Relaxed point defects in Ca5Pt2 (C2/c)

Each is one defect in a periodic cell, named by the atoms that it adds and removes. Nearby atoms may have rearranged, and its site needn't be the most stable one. Unless it was free, the lattice is the bulk crystal's, which may come from another functional.

One interstitial H atom (Ca10HPt4), relaxed in r2SCAN with the lattice free:
15
Lattice="-0.0753 6.6231 -0.0155 7.9087 9.8431 -0.015 16.7892 19.6923 -7.5432" pbc="T T T"
Pt 18.332 24.87 -6.984
Ca 23.113 33.589 -6.948
Ca 20.961 30.09 -6.152
Ca 16.522 20.165 -5.634
Ca 11.951 16.827 -5.064
Ca 9.88 13.887 -4.375
Pt 14.559 18.263 -4.39
H 12.302 14.747 -3.774
Pt 9.969 17.854 -3.173
Ca 14.648 22.23 -3.188
Ca 12.577 19.29 -2.499
Ca 8.006 15.952 -1.929
Ca 3.567 6.027 -1.411
Ca 1.415 2.528 -0.615
Pt 6.196 11.247 -0.579
